Relaxed surfaces of LaNb3O9 (Pna21)

Miller indices refer to the conventional cell with roughly a = 6.6 Å, b = 12.5 Å, c = 7.7 Å. A slab's termination, or an adsorbate's site, needn't be the most stable one. Unless it was free, the lattice is the bulk crystal's, which may come from another functional.

A (010) slab (8 La, 24 Nb and 72 O atoms), relaxed in r2SCAN with the first 42 atoms held:
104
Lattice="7.6959 0 0 0 13.2013 0 0 0 28.1346" pbc="T T F"
O 7.686 2.843 11.813
O 7.686 9.444 11.813
Nb 1.777 3.289 12.1
Nb 5.625 3.311 12.133
Nb 1.777 9.89 12.1
Nb 5.625 9.912 12.133
O 3.838 3.758 12.42
La 3.848 6.289 12.393
O 3.838 10.358 12.42
La 3.848 12.89 12.393
O 2.164 1.45 12.643
O 2.164 8.05 12.643
O 5.565 1.428 12.651
O 5.565 8.028 12.651
O 1.655 3.49 14.069
O 6.084 3.469 14.065
O 1.655 10.091 14.069
O 6.084 10.07 14.065
O 2.079 6.008 14.182
O 5.65 5.99 14.187
O 2.079 12.608 14.182
O 5.65 12.591 14.187
O 0.02 1.244 14.365
O 0.02 7.844 14.365
O 3.866 1.347 14.675
O 3.866 7.948 14.675
Nb 1.948 1.482 14.825
Nb 5.837 1.456 14.828
Nb 1.948 8.083 14.825
Nb 5.837 8.057 14.828
Nb 1.948 4.782 15.653
Nb 5.837 4.757 15.65
Nb 1.948 11.383 15.653
Nb 5.837 11.357 15.65
O 3.866 4.647 15.804
O 3.866 11.248 15.804
O 0.02 4.544 16.114
O 0.02 11.145 16.114
O 2.079 2.707 16.297
O 5.65 2.69 16.292
O 2.079 9.308 16.297
O 5.65 9.291 16.292
O 5.738 0.199 7.751
O 1.991 6.81 7.753
O 5.85 3.958 7.917
O 1.889 10.57 7.906
O 3.964 2.107 8.033
O 3.769 8.698 8.03
O 1.948 4.055 8.065
O 5.767 10.641 8.071
O 0.096 2.099 8.263
O 7.637 8.708 8.256
O 2.001 0.243 8.523
Nb 2.218 2.188 8.546
O 5.738 6.826 8.5
Nb 5.516 8.77 8.54
Nb 5.996 1.996 8.583
Nb 1.737 8.609 8.583
Nb 1.957 5.599 9.154
Nb 5.774 12.188 9.153
Nb 5.803 5.13 9.314
Nb 1.932 11.733 9.308
O 7.689 5.339 9.607
O 0.037 11.939 9.585
O 3.784 5.518 9.818
O 3.942 12.114 9.829
O 6.136 0.779 10.118
O 1.577 7.393 10.118
O 5.493 3.147 10.199
O 2.24 9.769 10.193
O 2.348 2.493 10.341
O 5.376 9.048 10.342
O 1.739 5.108 11.521
O 5.939 5.25 11.535
O 5.997 11.684 11.519
O 1.75 11.849 11.538
La 7.654 0.248 11.934
La 0.037 6.85 11.935
O 1.743 0.16 16.384
O 6.149 0.175 16.42
O 1.603 6.784 16.416
O 6.011 6.754 16.384
O 5.628 4.684 17.812
O 2.115 11.296 17.829
O 2.185 4.711 17.877
O 5.567 11.3 17.86
La 3.854 2.912 17.976
La 3.892 9.516 17.975
Nb 5.914 0.088 18.29
La 0.086 3.495 18.314
Nb 1.83 6.694 18.288
La 7.669 10.094 18.317
O 3.99 0.357 18.376
O 3.759 6.969 18.358
Nb 5.745 6.532 18.756
Nb 1.997 13.132 18.773
O 6.119 1.842 18.877
O 1.739 1.858 18.924
O 0.131 6.02 18.893
O 1.633 8.445 18.888
O 6.01 8.457 18.922
O 7.608 12.614 18.908
O 5.396 5.894 20.32
O 2.341 12.511 20.343

A (100) slab (8 La, 24 Nb and 72 O atoms), relaxed in r2SCAN:
104
Lattice="7.6959 0 0 0 12.4905 0 0 0 29.2212" pbc="T T F"
O 2.12 1.521 7.791
O 2.297 10.331 8.11
Nb 1.761 12.212 8.321
O 2.305 4.186 8.388
O 5.371 3.839 8.503
La 4.013 5.797 8.474
O 0.028 12.041 8.521
O 4.163 8.65 8.988
O 7.684 8.881 9.047
O 1.953 6.963 9.316
Nb 2.022 2.743 9.416
O 6.028 6.743 9.489
Nb 1.837 8.994 9.462
O 0.057 2.368 9.686
O 5.5 0.821 9.776
Nb 5.847 2.659 9.841
Nb 5.821 8.818 9.778
O 2.135 0.269 10.026
O 3.714 2.585 10.207
O 1.526 10.357 10.712
O 5.908 10.445 10.657
O 3.9 5.917 10.812
O 1.634 4.355 10.973
La 7.515 12.418 10.998
O 6.077 4.252 11.155
Nb 1.843 6.226 11.206
Nb 5.763 6.103 11.306
O 2.261 8.236 11.42
O 5.516 8.167 11.596
La 3.839 0.549 11.673
O 0.017 6.564 11.718
O 1.749 2.061 11.891
O 5.915 2.01 11.968
O 3.817 10.224 12.512
Nb 1.98 9.803 12.71
O 7.625 9.924 12.722
O 1.665 11.955 12.703
O 5.915 11.953 12.796
Nb 5.782 9.794 12.91
Nb 1.879 3.532 12.994
O 2.239 5.757 13.047
O 3.858 3.491 13.106
Nb 5.818 3.479 13.219
O 5.538 5.687 13.205
O 0.003 4.062 13.354
O 1.728 8.35 13.983
O 5.929 8.307 14.128
O 3.769 0.346 14.178
La 0.018 6.516 14.274
O 1.569 1.961 14.398
O 6.064 1.928 14.485
Nb 1.69 12.487 14.565
Nb 5.538 0.003 14.656
O 2.216 10.562 14.736
O 5.417 10.53 14.823
La 3.866 5.974 14.947
O 7.617 12.144 15.044
O 2.081 4.183 15.093
O 5.576 4.14 15.238
O 3.851 8.428 15.867
O 1.69 6.804 16.016
Nb 1.97 9.012 16.002
O 0.01 8.999 16.116
O 6.087 6.734 16.175
Nb 5.727 8.959 16.227
Nb 1.934 2.697 16.312
O 2.067 0.538 16.425
O 5.513 0.536 16.518
O 3.777 2.567 16.499
Nb 5.828 2.687 16.511
O 7.665 2.266 16.709
O 5.596 10.429 17.33
O 2.067 10.481 17.253
O 3.865 5.927 17.503
La 7.687 11.941 17.549
O 1.668 4.324 17.625
O 6.109 4.255 17.801
Nb 1.915 6.387 17.915
Nb 5.691 6.265 18.015
O 2.229 8.239 18.066
La 3.667 0.072 18.223
O 5.482 8.135 18.248
O 0.052 6.573 18.409
O 5.374 2.134 18.509
O 2.06 2.046 18.564
O 7.562 9.905 19.015
O 5.983 12.222 19.196
Nb 1.973 3.673 19.444
Nb 1.999 9.832 19.38
O 1.652 11.67 19.445
O 3.905 10.122 19.536
O 2.18 5.748 19.732
Nb 5.685 3.497 19.759
Nb 5.87 9.747 19.805
O 5.801 5.527 19.905
O 3.836 3.609 20.175
O 0.315 3.84 20.234
O 3.876 0.449 20.701
La 0.165 6.693 20.747
O 1.523 8.651 20.718
O 6.153 8.305 20.834
Nb 5.609 0.278 20.9
O 6.145 2.159 21.111
O 5.968 10.969 21.431

A (110) slab (8 La, 24 Nb and 72 O atoms), relaxed in r2SCAN with the first 41 atoms held:
104
Lattice="7.6959 0 0 0 14.1274 0 0 0 27.3067" pbc="T T F"
O 5.65 4.948 11.716
O 2.079 4.961 11.703
La 0 14.029 11.739
La 0 7.453 11.998
O 0.02 2.569 12.095
O 3.866 2.891 12.148
Nb 1.948 3.087 12.099
Nb 5.837 3.078 12.123
O 0.018 11.236 12.14
Nb 1.989 11.049 12.164
Nb 5.796 11.04 12.188
O 3.868 11.559 12.193
La 3.848 6.674 12.29
La 3.848 0.099 12.548
O 1.802 9.179 12.572
O 5.927 9.166 12.584
O 1.717 12.988 13.156
O 6.012 12.984 13.18
O 2.079 1.549 13.633
O 5.65 1.545 13.651
O 1.717 6.869 13.656
O 6.012 6.852 13.672
O 1.655 3.884 13.982
O 6.084 3.878 14.002
O 3.868 8.47 14.294
O 2.236 10.784 14.301
O 5.503 10.77 14.317
O 3.838 5.467 14.516
O 0.018 8.696 14.53
Nb 1.989 8.781 14.698
Nb 5.796 8.766 14.72
O 3.838 13.067 14.799
Nb 5.625 5.512 15.044
Nb 1.777 5.531 15.079
Nb 1.777 12.565 15.064
Nb 5.625 12.605 15.06
O 7.686 12.103 15.324
Nb 1.948 2.277 15.404
Nb 5.837 2.263 15.425
O 3.866 2.347 15.594
O 7.686 5.576 15.608
O 1.739 10.064 7.9
O 5.927 10.071 7.905
O 1.748 6.744 8.243
O 5.945 6.75 8.251
O 3.849 1.887 8.622
O 3.844 11.86 8.612
O 2.033 13.881 8.563
O 5.663 13.89 8.57
O 7.688 11.999 8.658
O 0.008 1.573 8.896
O 3.838 8.512 8.951
Nb 1.814 8.556 9.015
Nb 5.674 8.573 9.005
Nb 2.006 11.761 8.981
Nb 5.85 11.788 8.99
Nb 1.989 1.481 9.125
Nb 5.718 1.503 9.122
O 3.857 5.365 9.647
O 0.014 8.547 9.638
O 5.916 3.488 9.727
Nb 1.954 5.478 9.69
Nb 5.83 5.489 9.69
O 1.804 3.463 9.819
O 0.015 5.611 10.104
O 2.158 10.236 10.313
O 5.607 10.253 10.323
O 2.13 7.232 10.671
O 5.578 7.233 10.683
O 1.794 12.571 10.731
O 5.937 12.59 10.753
O 2.1 1.175 11.002
O 5.622 1.204 11.003
O 1.696 0.329 15.778
O 6.031 0.324 15.796
O 0.02 2.489 15.757
O 2.218 7.118 16.134
O 5.498 7.116 16.154
O 1.678 9.516 16.428
O 2.17 4.176 16.503
O 5.567 4.176 16.534
O 6.038 9.521 16.45
O 2.17 12.116 16.953
O 5.56 12.122 16.978
O 3.867 14.002 17.512
O 7.694 7.841 17.743
La 0.011 10.968 17.662
O 2.118 1.878 17.919
O 5.61 1.871 17.926
O 0.018 13.657 17.948
Nb 2.002 14.061 17.931
La 3.852 3.42 17.966
La 7.658 5.522 18.015
Nb 1.971 8.175 18.014
Nb 5.721 8.2 18.035
O 3.85 8.63 17.965
Nb 5.78 14.061 17.956
La 3.853 11.353 18.642
O 1.926 6.456 18.816
O 5.754 6.481 18.849
O 1.694 9.729 19.027
O 6.009 9.748 19.045
O 2.312 13.079 19.432
O 5.402 13.103 19.449

A (011) slab (8 La, 24 Nb and 72 O atoms), relaxed in r2SCAN with the first 38 atoms held:
104
Lattice="6.6007 0 0 0 14.6711 0 0 0 28.7487" pbc="T T F"
La 6.289 0.235 12.113
O 3.758 0.253 12.09
Nb 4.757 4.052 12.098
La 3.612 7.571 12.113
O 6.143 7.589 12.09
Nb 5.144 11.387 12.098
Nb 1.456 3.352 12.529
Nb 1.844 10.688 12.529
O 5.99 2.708 12.707
O 3.911 10.044 12.707
O 3.469 2.832 13.14
O 6.432 10.167 13.14
O 1.428 1.356 13.439
O 1.873 8.691 13.439
O 4.544 5.432 13.455
O 5.357 12.768 13.455
Nb 3.311 0.947 13.763
Nb 6.59 8.282 13.763
O 5.151 0.687 14.377
O 1.244 3.943 14.372
O 4.75 8.022 14.377
O 2.057 11.279 14.372
O 0.19 6.541 14.691
O 3.11 13.877 14.691
O 2.707 6.668 15.111
O 0.593 14.004 15.111
Nb 4.782 6.051 15.338
Nb 5.119 13.387 15.338
La 0.311 1.783 15.679
O 2.843 1.755 15.685
O 0.457 9.09 15.685
La 2.989 9.119 15.679
Nb 1.482 5.347 15.772
Nb 1.818 12.682 15.772
O 3.49 4.549 15.919
O 6.411 11.885 15.919
O 6.008 4.867 16.221
O 3.893 12.203 16.221
O 5.156 2.59 7.419
O 4.745 9.926 7.419
O 2.33 7.203 7.98
O 0.97 14.538 7.98
O 2.529 2.571 8.543
O 0.771 9.907 8.543
Nb 4.562 2.003 8.918
Nb 5.339 9.339 8.918
O 3.482 0.337 9.181
Nb 1.462 1.083 9.198
O 0.501 4.937 9.227
La 2.803 5.009 9.185
O 6.419 7.673 9.181
Nb 1.838 8.419 9.198
La 0.497 12.344 9.185
O 2.799 12.272 9.227
O 6.106 1.189 9.737
O 3.795 8.525 9.737
O 4.522 3.386 10.267
O 5.379 10.721 10.267
Nb 6.545 6.137 10.451
Nb 3.356 13.472 10.451
O 4.652 5.882 10.635
O 1.816 6.892 10.575
O 5.249 13.218 10.635
O 1.484 14.228 10.575
O 1.454 2.242 11.027
O 1.846 9.578 11.027
O 2.682 4.615 11.703
O 0.618 11.95 11.703
O 0.095 4.835 11.928
O 3.205 12.171 11.928
O 4.625 7.166 16.892
O 5.276 14.502 16.892
Nb 3.29 2.953 17.035
Nb 0.01 10.289 17.035
O 5.172 2.487 17.238
O 1.471 3.672 17.158
O 4.729 9.822 17.238
O 1.829 11.008 17.158
O 1.214 6.273 17.524
O 2.087 13.608 17.524
O 0.751 1.143 18.015
O 2.549 8.478 18.015
O 3.19 1.61 18.576
O 0.11 8.946 18.576
Nb 5.302 0.914 18.715
O 3.807 4.343 18.723
La 6.219 4.336 18.656
Nb 4.599 8.25 18.715
La 3.682 11.671 18.656
O 6.094 11.678 18.723
Nb 2.035 0.042 18.964
Nb 1.266 7.378 18.964
O 5.843 6.849 19.396
O 4.058 14.184 19.396
O 5.602 2.292 19.812
O 4.299 9.628 19.812
O 3.14 7.173 19.898
O 0.161 14.508 19.898
O 1.267 5.435 20.078
O 2.033 12.771 20.078
Nb 3.146 5.252 20.239
Nb 0.155 12.588 20.239
O 3.811 4.68 21.715
O 6.09 12.015 21.715
